Relaxed surfaces of Ge3N4 (P63/m)

Miller indices refer to the conventional cell with roughly a = 8.0 Å, c = 3.1 Å. A slab's termination, or an adsorbate's site, needn't be the most stable one. Unless it was free, the lattice is the bulk crystal's, which may come from another functional.

A (12-30) slab (36 Ge and 48 N atoms), relaxed in r2SCAN with the first 30 atoms held:
84
Lattice="3.0785 0 0 0 21.2585 0 0 0 28.8037" pbc="T T F"
N 0.77 18.222 11.333
N 2.309 13.666 12.21
N 0.77 20.984 12.269
N 2.309 6.644 12.44
Ge 0.77 3.178 12.759
Ge 2.309 11.935 12.801
N 2.309 2.192 12.916
Ge 2.309 0.354 13.045
Ge 0.77 17.868 13.129
N 0.77 16.03 13.258
Ge 0.77 6.287 13.372
Ge 2.309 15.044 13.414
N 0.77 11.577 13.733
N 2.309 18.496 13.904
N 0.77 4.555 13.963
N 2.309 0 14.84
N 0.77 7.318 14.899
N 2.309 14.237 15.07
Ge 0.77 10.77 15.389
Ge 2.309 19.527 15.431
N 2.309 9.784 15.546
Ge 2.309 7.946 15.675
Ge 0.77 4.202 15.759
N 0.77 2.364 15.888
Ge 2.309 1.378 16.044
Ge 0.77 13.879 16.002
N 0.77 19.169 16.363
N 2.309 4.83 16.534
N 0.77 12.148 16.594
N 2.309 7.592 17.47
N 0.77 1.688 6.767
N 2.309 20.193 6.819
Ge 2.309 0.628 6.972
N 0.77 5.17 7.101
N 2.309 12.674 7.058
N 2.309 7.92 7.557
Ge 0.77 3.329 7.682
Ge 2.309 6.044 7.717
Ge 0.77 12.411 7.855
Ge 0.77 8.756 8.223
Ge 2.309 19.113 8.255
N 0.77 18.07 8.496
N 0.77 10.491 8.621
N 2.309 3.196 8.684
N 2.309 5.942 9.567
N 0.77 13.176 9.704
N 2.309 20.296 9.777
Ge 0.77 16.91 10.002
N 2.309 15.866 10.094
Ge 2.309 4.251 10.21
N 0.77 8.365 10.28
Ge 0.77 10.468 10.423
Ge 2.309 13.981 10.351
Ge 2.309 7.346 10.723
Ge 0.77 19.961 10.742
N 0.77 3.946 11.118
N 2.309 10.774 11.349
N 0.77 15.04 17.455
N 2.309 0.609 17.686
Ge 2.309 5.853 18.062
Ge 0.77 18.468 18.08
Ge 2.309 15.346 18.381
Ge 0.77 11.832 18.453
N 2.309 17.449 18.524
Ge 0.77 0.304 18.594
N 0.77 9.948 18.71
Ge 2.309 8.904 18.802
N 0.77 5.518 19.026
N 2.309 12.638 19.1
N 0.77 19.872 19.236
N 0.77 1.359 20.119
N 2.309 15.323 20.183
N 2.309 7.744 20.308
Ge 0.77 6.701 20.549
Ge 2.309 17.058 20.581
Ge 2.309 13.403 20.949
Ge 2.309 1.227 21.122
Ge 0.77 19.77 21.087
N 0.77 17.894 21.246
N 0.77 13.14 21.745
N 2.309 20.644 21.703
Ge 0.77 3.928 21.831
N 2.309 2.867 22.037
N 0.77 5.621 21.985
